Relaxed point defects in Cs6Zn2O5 (Cm)

Each is one defect in a periodic cell, named by the atoms that it adds and removes. Nearby atoms may have rearranged, and its site needn't be the most stable one. Unless it was free, the lattice is the bulk crystal's, which may come from another functional.

One interstitial O atom (Cs6O6Zn2), relaxed in r2SCAN with the lattice free:
14
Lattice="3.473 -6.0238 0.3613 0.6756 12.4171 -0.5161 -1.2817 -0.349 7.2241" pbc="T T T"
Cs 3.878 3.36 0.016
O 3.404 6.561 0.432
O 2.304 1.044 0.512
Zn 0.923 -0.206 1.351
O 2.002 1.781 1.79
Cs 0.9 6.081 2.026
O 1.604 -1.556 2.398
Cs 3.302 3.605 3.69
Cs 2.902 -3.622 3.757
O 1.137 7.624 4.858
Cs 1.87 -0.128 5.09
O 0.848 4.368 5.213
Zn 1.448 6.046 5.841
Cs 2.242 -3.43 7.399
